Relaxed structures: amorphous Al0.8Nd0.2O0.91N0.39 on GaN

The learned potential PET-MAD made the insulator by melting and quenching. DFT then relaxed each cell, the stacks only partly.

A cell of the glass alone (Al40N20Nd10O45), relaxed in r2SCAN:
115
Lattice="11.214 0.0428 -0.055 0.0428 11.5374 -0.0511 -0.055 -0.0511 11.6728" pbc="T T T"
Nd 6.678 2.333 0.367
N 4.823 0.326 0.481
O 2.202 5.089 0.469
O 1.888 11.264 0.544
N 3.926 7.422 0.677
N 7.872 0.209 0.757
O 8.619 5.788 0.847
O 11.055 7.821 0.79
Nd 1.911 8.834 0.752
O 6.165 9.162 0.946
Al 0.678 1.186 1.221
O 0.438 2.991 1.184
Al 6.259 10.927 1.238
Nd 8.304 8.041 1.272
Al 3.337 0.082 1.54
Al 8.871 0.252 2.29
O 2.334 1.318 2.319
Al 7.901 5.049 2.258
Al 2.304 5.249 2.265
O 10.625 0.667 2.38
N 6.761 3.55 2.351
O 3.212 10.09 2.392
Al 11.172 7.182 2.459
Al 11.057 3.901 2.737
N 0.585 5.486 2.717
O 3.207 3.853 2.844
O 9.279 3.873 2.892
N 7.004 6.525 2.883
O 5.97 10.8 3.005
O 9.661 7.705 3.127
O 1.239 8.338 3.106
Nd 4.982 8.315 3.056
O 8.81 10.268 3.11
O 3.29 6.41 3.216
Al 2.433 2.529 3.61
Al 7.931 2.831 3.592
O 8.028 1.05 3.703
Nd 5.145 4.876 3.715
Al 2.155 9.802 3.823
N 0.653 2.657 4.037
Al 0.021 0.86 4.13
Al 9.175 8.947 4.212
Al 7.227 10.778 4.205
Al 2.224 7.274 4.343
N 1.301 11.179 4.637
Al 7.243 7.048 4.661
N 3.257 8.725 4.796
N 7.381 8.934 4.778
O 5.527 6.811 5.024
O 3.183 2.084 5.214
O 7.83 3.426 5.231
O 1.157 6.67 5.497
O 10.269 1.351 5.557
Al 2.464 0.529 5.729
Al 0.038 2.844 5.742
O 10.074 9.078 5.656
O 4.633 4.381 5.815
O 10.478 4.418 5.95
N 8.412 6.449 5.939
Al 8.712 4.692 6.11
O 6.959 11.118 6.127
Al 3.722 9.343 6.412
Al 4.323 2.863 6.492
N 3.879 11.225 6.474
Al 7.023 9.24 6.614
Al 9.397 7.775 6.788
Nd 8.284 1.639 6.876
O 5.673 1.837 6.997
Al 5.449 0.113 7.139
Nd 5.032 6.296 7.216
Al 1.127 6.673 7.177
N 5.315 8.911 7.226
Nd 11.175 10.35 7.163
O 1.573 0.677 7.32
O 0.629 2.892 7.459
O 2.75 6.143 7.709
O 10.987 7.761 7.7
N 2.353 9.385 7.737
N 8.88 3.823 7.846
Al 10.653 4.195 7.781
N 8.254 8.701 7.885
Al 2.861 11.143 8.049
O 3.311 3.19 8.056
O 9.488 0.176 8.304
O 0.539 5.392 8.403
N 5.983 4.622 8.477
Al 1.833 2.098 8.597
Al 2.253 4.769 8.775
O 5.304 11.218 8.932
Al 7.646 4.496 8.995
Al 5.212 9.339 8.999
Al 4.713 3.743 9.316
Al 2.201 8.835 9.436
Al 7.782 7.867 9.452
N 2.618 0.648 9.64
O 8.477 6.1 9.687
O 1.497 3.379 9.886
N 6.076 8.058 9.948
O 3.615 5.026 9.954
N 0.635 9.73 10.046
Nd 10.788 7.283 10.11
O 3.781 9.324 10.233
O 5.008 2.333 10.293
O 1.951 7.266 10.302
Nd 9.419 10.902 10.342
Al 4.372 0.67 10.361
O 7.932 3.663 10.626
Al 1.275 11.376 10.553
O 8.886 8.603 10.702
O 10.703 4.973 10.914
Al 8.99 4.974 11.063
O 11.076 0.831 11.188
Al 3.129 6.18 11.202
Al 5.037 8.343 11.38
Al 0.859 3.971 11.465

A cell of the glass alone (Al40N20Nd10O45), relaxed in r2SCAN:
115
Lattice="11.4046 0.0027 -0.2253 0.0027 11.0807 -0.2467 -0.2253 -0.2467 11.7798" pbc="T T T"
Nd 8.189 5.405 -0.182
O 1.164 4.036 -0.052
Al 8.095 10.791 -0.074
N 9.612 9.749 -0.05
N 10.932 1.449 0.093
O 10.797 7.131 0.146
Al 6.566 7.982 0.255
Al 4.735 6.235 0.404
Al 7.174 2.095 0.811
O 4.601 10.588 0.772
Al 4.073 3.278 0.929
O 8.078 7.498 0.974
O 7.827 3.643 1.245
O 5.409 2.148 1.251
O 4.995 4.784 1.345
O 5.227 7.632 1.38
Al 9.161 8.758 1.621
O 8.033 0.74 1.707
N 1.801 8.059 1.695
Nd 1.924 10.436 1.801
Al 10.923 1.563 1.867
Al 0.147 7.221 1.972
O 2.822 3.439 2.124
Al 4.893 0.722 2.176
N 10.932 3.199 2.662
O 1.01 5.798 2.688
O 10.258 7.927 2.732
Al 1.211 4.011 2.79
O 8.033 9.532 2.75
O 3.369 1.064 2.918
Al 2.366 6.955 3.049
Al 5.109 4.934 3.122
N 0.152 0.307 3.246
Nd 9.03 4.325 3.179
Nd 5.895 8.481 3.435
Al 7.863 0.219 3.483
O 6.626 5.687 3.508
N 5.984 0.524 3.64
O 3.814 6.065 3.703
O 4.984 3.319 3.902
O 3.74 9.773 3.912
O 8.115 2.261 4.005
Al 3.243 2.517 3.952
Al 6.312 2.208 4.38
N 1.837 3.534 4.484
O 1.884 7.882 4.519
Al 4.617 0.071 4.852
Nd 9.333 8.663 4.999
O 8.344 10.824 4.965
Nd 0.144 1.795 5.077
N 11.185 5.709 5.244
Al 6.945 5.831 5.295
N 7.145 7.732 5.319
Al 3.058 8.944 5.328
N 8.378 4.594 5.536
O 4.475 7.897 5.497
N 3.6 1.401 5.608
Al 3.992 6.193 5.613
Al 1.294 4.626 5.831
Al 0.86 7.128 5.783
O 5.746 10.243 5.754
Al 8.32 2.777 5.906
N 6.642 2.052 6.183
N 5.453 5.334 6.278
Al 9.751 5.507 6.337
O 0.045 8.552 6.415
Al 5.901 8.572 6.395
Al 7.131 0.258 6.459
N 2.357 6.13 6.515
O 9.698 1.898 6.626
Al 2.758 0.487 6.944
O 9.216 7.158 6.903
N 2.94 9.784 6.957
O 0.937 0.6 7.15
Nd 4.671 3.161 7.105
N 1.061 3.522 7.187
O 7.432 -0.065 8.116
O 5.396 8.355 8.058
Al 1.169 2.058 8.156
N 9.936 4.999 8.164
Al 2.667 6.097 8.348
Nd 0.72 9.553 8.266
Al 9.926 1.346 8.384
O 2.882 1.637 8.4
Al 9.611 6.791 8.545
Al 3.894 9.241 8.491
Al 0.156 4.231 8.588
Nd 6.018 6.117 8.635
O 4.023 5.071 8.761
O 5.464 2.054 8.994
O 8.479 2.152 9.004
O 2.699 7.841 9.01
O 10.418 -0.178 9.229
Al 8.918 3.842 9.211
Al 6.991 1.179 9.273
N -0.124 2.489 9.362
O 1.414 5.27 9.42
O 10.827 7.841 9.361
O 7.341 4.522 9.505
N 4.133 10.663 9.66
Al 4.001 1.428 9.755
O 8.46 7.043 9.881
O 9.644 3.904 10.824
Al 2.256 4.295 10.76
Al 9.675 7.937 10.797
Al 10.738 10.688 10.808
O 3.433 2.826 10.957
Al 11.027 2.773 10.995
O 5.817 6.365 11.038
Al 5.273 10.516 11.042
N 6.823 0.731 11.082
Nd 1.37 7.453 11.101
O 0.84 9.738 11.151
O 6.55 9.304 11.395
O 2.986 5.732 11.479

A cell of the glass alone (Al40N20Nd10O45), relaxed in r2SCAN:
115
Lattice="11.6648 -0.3414 -0.0517 -0.3414 11.4387 -0.0778 -0.0517 -0.0778 11.3023" pbc="T T T"
Al 6.686 2.265 0.006
N 10.027 3.529 0.244
O 8.564 8.065 0.206
N 5.624 0.872 0.432
O 2.298 8.591 0.54
Al 3.667 9.779 0.73
Al 3.957 1.291 1.011
Al 8.567 4.247 0.954
Al 10.643 1.895 1.136
N 0.918 5.984 1.224
O 2.766 11.217 1.208
N 9.311 0.64 1.353
O 7.364 3.029 1.451
Al 11.057 4.627 1.479
Nd 7.375 6.727 1.907
O 4.982 9.476 1.867
O 0.186 3.338 2.008
N 9.445 5.562 2.009
Al 1.823 7.45 1.986
Nd 2.414 4.157 2.067
Nd 0.443 10.616 2.124
Nd 7.056 11.011 2.108
O 3.821 2.319 2.416
N 3.473 7.114 2.763
O 6.522 4.72 3.093
Al 6.91 2.879 3.238
N 0.845 8.517 3.193
Al 4.29 8.696 3.306
O 10.215 9.974 3.327
O 6.197 1.114 3.438
O 7.966 8.244 3.421
O 1.455 0.833 3.684
Nd 10.301 7.552 3.692
O 8.395 2.023 4.001
O 3.184 9.923 4.076
Nd 3.85 0.875 4.204
N 2.036 4.842 4.253
Al 3.248 6.271 4.34
O 5.477 8.408 4.54
O 11.311 2.854 4.623
O 7.555 10.69 4.6
Al 0.426 1.583 4.829
Al 6.207 4.863 4.821
Al 1.867 8.913 4.753
Al 9.377 10.506 4.755
Al 7.125 8.873 4.852
Al 7.151 0.997 5.089
Al 9.681 2.262 5.13
O 6.31 3.086 5.058
Al 0.418 4.738 5.167
O 10.818 5.697 5.175
N 4.512 5.346 5.452
O 7.595 5.74 5.489
O 2.713 7.501 5.52
N 10.518 0.549 5.615
Al 2.989 4.259 5.768
O 3.56 2.587 5.947
N 9.601 8.963 5.876
O 5.587 0.511 5.962
Al 9.22 5.375 6.053
O 9.358 3.65 6.2
N 1.017 9.434 6.334
O 1.185 1.671 6.401
O 7.106 8.364 6.542
O 7.962 1.536 6.661
Nd 5.078 7.296 6.723
Al 11.021 9.671 6.657
N 1.363 4.66 6.855
Al 8.675 8.006 7.187
Al 11.372 0.929 7.346
Nd 5.798 2.604 7.279
Al 4.617 11.132 7.287
O 3.227 0.231 7.442
Al 2.696 1.959 7.403
O 9.442 6.388 7.495
Nd 1.272 7.076 7.479
Al 8.824 2.736 7.635
O 4.475 9.465 7.551
Al 1.55 10.55 7.714
N 10.542 2.388 8.24
Al 0.623 3.695 8.209
N -0.215 11.099 8.159
O 7.606 3.799 8.347
O 3.821 2.994 8.461
N 3.366 7.259 8.531
O 5.705 0.447 8.733
O 1.466 2.082 8.679
O 8.622 8.307 8.909
O 5.693 5.807 8.965
Al 3.638 8.963 8.987
O 1.984 9.583 9.141
Al 6.772 4.625 9.644
Al 4.096 6.093 9.592
N 0.428 7.12 9.811
O 9.322 10.648 9.942
N 0.616 4.088 10.008
Nd 9.666 6.525 10.02
Al 11.038 10.908 9.954
Al 10.679 2.74 10.066
Al 3.918 3.472 10.149
O 7.94 1.712 10.217
Al 5.512 11.141 10.233
Al 8.306 9.241 10.322
Al 1.372 2.384 10.409
O 5.687 3.414 10.399
O 4.385 9.723 10.402
Al 1.071 8.705 10.467
N 3.198 5.075 10.724
Al 1.31 5.661 10.71
O 7.055 10.415 10.814
Al 8.732 0.365 10.942
N 11.54 1.145 10.88
O 7.75 5.194 10.969
O 0.006 9.97 11.04
O 2.979 2.268 11.124

A cell of the glass alone (Al40N20Nd10O45), relaxed in r2SCAN:
115
Lattice="11.6977 0.0166 -0.0305 0.0166 10.9202 0.0602 -0.0305 0.0602 11.1898" pbc="T T T"
N 0.947 6.166 0.049
O 5.367 4.29 0.065
N 3.684 0.632 0.427
Al 0.893 4.239 0.443
O 9.534 3.771 0.557
Al 4.683 9.844 0.599
O 2.573 3.448 0.741
O 10.74 10.727 0.743
Al 7.732 6.571 0.82
Nd 8.196 1.191 0.94
Al 1.985 1.542 0.884
N 6.221 10.589 1.215
N 9.49 6.777 1.468
O 0.493 2.264 1.729
Al 6.022 4.064 1.662
O 6.58 7.676 1.659
Al 10.106 4.959 1.77
O 3.625 8.895 1.78
O 1.393 0.104 1.919
Al 4.98 0.872 1.872
Al 1.024 6.329 1.934
O 7.383 5.13 1.962
Al 11.345 0.734 2.079
N 6.084 2.302 2.064
N 0.282 4.713 2.15
O 2.806 6.131 2.113
O 0.456 7.957 2.093
Al 3.275 4.404 2.155
Al 6.888 9.307 2.269
O 8.585 9.446 2.581
O 4.871 4.776 2.788
Al 2.514 9.957 2.846
Al 9.141 7.793 2.981
N 9.897 1.361 3.147
Al 0.814 3.273 3.197
N 3.929 0.241 3.349
O 2.621 3.266 3.342
Nd 4.916 7.159 3.271
N 9.783 4.636 3.619
Al 8.054 5.138 3.647
Al 0.239 8.18 3.837
O 6.096 9.199 3.813
Al 6.203 2.313 3.909
Al 9.314 2.867 4.095
O 8.026 6.845 4.141
Al 3.311 1.74 4.217
O 7.491 3.513 4.162
O 10.256 8.378 4.201
N 1.423 9.428 4.257
O 7.095 0.939 4.54
O 0.654 6.543 4.495
Al 4.71 9.906 4.601
O 3.782 8.385 4.737
Nd 9.185 10.505 4.737
Al 11.15 5.275 4.759
O 0.362 3.721 4.88
N 1.683 1.52 5.065
N 4.763 2.525 5.12
Al 1.157 10.757 5.404
O 9.818 2.797 5.827
Al 11.499 1.996 5.99
Al 7.868 6.858 5.999
N 11.121 0.154 6.086
O 7.942 5.086 6.143
O 6.224 7.444 6.059
Al 6.364 0.815 6.151
Nd 2.357 3.484 6.263
Nd 2.202 7.631 6.283
Nd 5.786 4.235 6.37
N 5.061 10.413 6.352
O 10.594 5.54 6.475
O 3.723 5.427 6.659
O 7.649 10.406 6.683
Al 6.391 9.063 6.765
Al 9.361 4.233 6.904
O 0.005 8.25 7.038
O 1.874 10.111 7.01
O 6.789 2.122 7.238
N 8.737 7.673 7.361
O 0.574 2.587 7.483
Al 10.447 7.121 7.457
Al 0.066 9.938 7.523
Al 3.618 10.215 7.515
O 3.764 8.482 7.879
Al 3.266 5.311 8.398
O 1.738 6.166 8.413
O 6.501 8.707 8.506
N 9.012 3.717 8.574
Al 7.425 2.911 8.703
N 2.964 3.517 8.673
O 6.04 4.081 8.728
O 3.61 0.332 8.847
Nd 8.627 10.816 8.793
Al 4.989 8.021 9.02
O 11.031 10.339 9.049
Al 1.261 2.795 9.102
Al 7.988 7.727 9.081
O 10.763 6.832 9.173
O 4.468 6.295 9.377
Al 0.416 5.771 9.542
O 7.106 1.671 9.946
Nd 4.574 2.344 9.937
N 0.111 3.96 9.973
Al 5.953 5.354 9.956
Al 10.006 3.418 10.07
O 8.794 9.004 10.056
O 9.843 1.588 10.155
N 7.263 6.51 10.243
Al 2.506 10.857 10.224
Al 11.276 0.574 10.327
N 1.254 1.321 10.301
O 4.614 8.861 10.459
O 1.675 9.335 10.493
Nd 2.821 7.534 11.145
Nd 10.868 8.328 11.117

A cell of the glass alone (Al40N20Nd10O45), relaxed in r2SCAN:
115
Lattice="11.4629 0.0615 0.2681 0.0615 11.2705 -0.1229 0.2681 -0.1229 11.5505" pbc="T T T"
Al 6.126 1.171 0.218
O 2.213 8.626 0.154
Al 3.594 7.5 0.328
Al 1.105 1.582 0.409
Al 6.993 7.24 0.466
N 6.218 10.704 0.72
N 10.962 2.564 0.757
Al 2.685 10.212 0.783
O 1.239 11.162 0.831
Al 7.936 10.161 0.893
Al 9.247 1.851 1.145
O 10.903 5.432 1.145
N 8.292 8.386 1.45
N 5.104 1.836 1.626
O 8.913 0.16 1.743
O 2.1 2.31 1.838
Nd 6.726 3.942 1.791
O 6.315 6.211 1.755
Al 10.466 3.962 2.024
N 3.858 4.564 1.977
Nd 1.517 5.793 2.051
O 3.551 7.35 2.069
Nd 10.901 10.202 2.095
Al 5.091 11.259 2.075
O 3.625 10.278 2.265
N 8.834 3.181 2.365
Al 3.761 2.831 2.502
Al 4.707 6.1 2.588
O 0.262 4.014 2.975
Al 0.775 2.35 3.101
O 10.974 1.11 3.249
Al 8.641 7.81 3.305
O 10.264 8.46 3.554
O 5.724 11.107 3.75
O 6.634 4.008 4.02
O 1.569 6.966 4.082
O 4.811 6.716 4.235
O 7.363 8.602 4.173
O 0.574 10.134 4.186
N 4.042 2.618 4.283
Nd 3.435 8.574 4.264
Nd 8.393 2.114 4.517
O 8.751 6.414 4.564
N 1.115 1.919 4.8
Al 11.424 0.59 4.928
Al 4.866 1.056 4.851
Al 6.618 9.952 4.92
Al 5.408 3.576 5.124
Al 11.031 8.9 5.053
Al 2.699 2.203 5.438
Al 0.989 6.296 5.599
O 7.627 11.187 5.63
O 3.41 0.506 5.673
Nd 6.485 6.874 5.746
O 6.021 2.005 5.805
Al 9.598 5.421 5.756
N 10.069 1.165 6
O 8.941 3.767 5.959
O 11.317 5.054 5.988
N 5.407 9.123 5.994
O 9.929 9.652 6.246
O 5.027 4.754 6.358
O 11.375 7.698 6.376
O 2.476 9.132 6.56
Al 9.099 11.174 6.619
O 2.45 6.222 6.668
O 2.538 3.315 6.782
Al 2.702 10.893 6.894
Nd 11.48 2.701 7.118
Al 3.437 4.768 7.091
O 8.904 5.738 7.443
O 1.15 0.429 7.491
Al 10.402 8.6 7.587
Al 8.569 3.951 7.693
Al 2.493 7.755 7.713
Al 4.891 9.476 7.713
Nd 6.197 0.957 7.897
N 4.053 11.083 8.126
O 8.789 8.253 8.214
N 6.99 3.343 8.358
N 6.487 6.402 8.418
O 4.127 7.98 8.376
N 8.342 0.03 8.453
O 9.926 3.513 8.683
Al 5.837 4.776 8.822
O 3.952 4.915 8.835
Al 8.244 6.669 8.846
O 11.257 9.373 8.828
Al 0.431 10.919 8.751
N 6.196 9.435 9.124
Al 8.012 9.636 9.065
N 1.566 7.199 9.163
Al 5.591 7.635 9.341
Al 2.405 5.729 9.732
O 1.776 10.263 9.728
Al 3.171 0.046 9.859
O 10.795 0.832 9.93
O 1.637 4.188 9.967
Al 9.128 0.411 10.107
Al 7.06 2.846 10.108
O 5.726 1.593 10.207
Al 1.177 8.604 10.266
Nd 10.95 4.197 10.643
O 2.586 1.531 10.652
O 6.053 4.228 10.666
N 8.583 6.734 10.658
N 8.831 9.903 10.703
Al 5.661 9.645 10.917
Nd 3.833 3.506 11.138
O 4.116 10.521 11.058
N 5.542 7.788 11.22
N 8.152 1.79 11.261
O 3.14 5.874 11.324
Al 9.575 8.192 11.318
O 11.261 8.597 11.654

A cell of the glass alone (Al40N20Nd10O45), relaxed in r2SCAN:
115
Lattice="11.325 0.0829 -0.0702 0.0829 11.2468 0.1126 -0.0702 0.1126 11.1893" pbc="T T T"
O 11.308 2.462 0.243
Nd 6.247 1.7 0.254
Al 3.013 2.437 0.302
O 0.325 9.466 0.327
N 0.413 6.565 0.453
Al 6.976 7.155 0.539
Nd 9.378 9.817 0.451
O 9.749 4.753 0.594
Al 9.659 2.995 0.727
O 5.766 8.513 0.946
Al 4.853 4.649 1.005
Al 1.768 5.434 1.022
Al 4.065 7.777 0.951
O 8.561 7.752 0.968
N 6.432 5.568 1.294
N 3.545 6.008 1.253
N 4.454 2.84 1.438
O 2.216 1.346 1.535
N 7.454 11.218 1.458
O 4.665 11.125 1.603
Nd 2.086 9.987 1.883
Al 6.098 10.052 1.903
Al 0.38 1.632 2.002
Nd 9.972 6.429 2.134
N 9.679 1.921 2.242
Al 3.903 1.339 2.335
O 3.711 8.318 2.7
O 0.353 0.033 2.77
Al 8.469 0.542 2.751
N 1.442 5.548 2.998
Al 6.538 5.652 3.111
Al 3.176 6.443 3.118
O 0.46 8.522 3.086
O 9.344 10.135 3.101
O 0.533 2.828 3.418
O 6.216 9.394 3.604
Al 11.032 10.069 3.722
Al 10.18 2.573 3.932
O 6.233 3.99 3.919
N 4.893 6.262 3.864
N 7.91 6.517 3.914
Al 5.033 8.093 3.94
O 3.987 1.022 3.998
Al 0.762 7.049 4.048
N 7.796 1.258 4.349
O 9.059 3.915 4.263
Al 1.417 4.139 4.278
Al 7.491 3.033 4.65
O 2.38 7.288 4.653
Al 4.794 4.678 4.801
N 10.51 6.735 4.753
Al 9.128 5.571 4.918
Nd 8.591 8.523 4.889
N 3.179 3.81 4.991
O 2.157 10.273 5.138
Nd 5.987 11.282 5.319
Al 3.33 1.955 5.35
O 10.621 9.702 5.357
O 10.359 1.877 5.607
Al 2.735 8.709 5.572
O 4.576 8.652 5.59
N 0.703 4.159 6.065
O 1.857 1.404 6.214
Al 8.72 1.384 6.26
O 4.752 1.617 6.339
O 7.571 2.822 6.448
O 5.489 4.918 6.363
O 8.588 5.508 6.605
Al 0.463 2.451 6.656
Al 2.452 4.464 6.711
N 8.407 10.903 6.841
Al 6.86 5.803 6.904
Al 1.753 10.667 6.878
Al 10.003 9.968 6.965
O 2.024 8.788 7.146
O 2.302 6.13 7.214
O 6.813 7.558 7.224
Al 5.357 8.587 7.197
Nd 11.25 6.527 7.344
O 9.444 8.33 7.361
O 5.832 10.221 7.492
O 0.063 10.77 7.722
Nd 5.586 2.91 7.922
O 9.376 1.855 8.086
N 3.218 3.455 8.092
O 2.836 11.223 8.227
Al 2.721 7.45 8.346
Al 7.313 10.689 8.317
O 4.21 8.431 8.436
Al 2.568 1.719 8.508
Nd 8.908 4.166 8.506
O 6.718 5.036 8.517
N 0.75 2.055 8.631
Al 10.844 0.841 8.707
Al 8.169 7.865 8.729
N 10.993 4.753 9.136
N 6.712 0.946 9.224
O 1.153 7.546 9.186
O 3.854 6.19 9.296
O 9.262 6.648 9.381
O 7.958 9.471 9.434
Al 8.453 1.351 9.562
Al 3.278 4.551 9.574
Al 5.592 5.861 9.611
Nd 4.195 10.306 9.767
O 9.795 0.333 10.01
Al 0.584 3.337 9.997
O 6.647 7.196 9.978
O 3.491 1.526 10.126
O 4.984 4.304 10.373
Al 10.49 5.915 10.447
O 8.366 2.742 10.65
Al 1.122 8.188 10.818
N 2.072 4.066 10.913
N 2.872 8.898 11.141
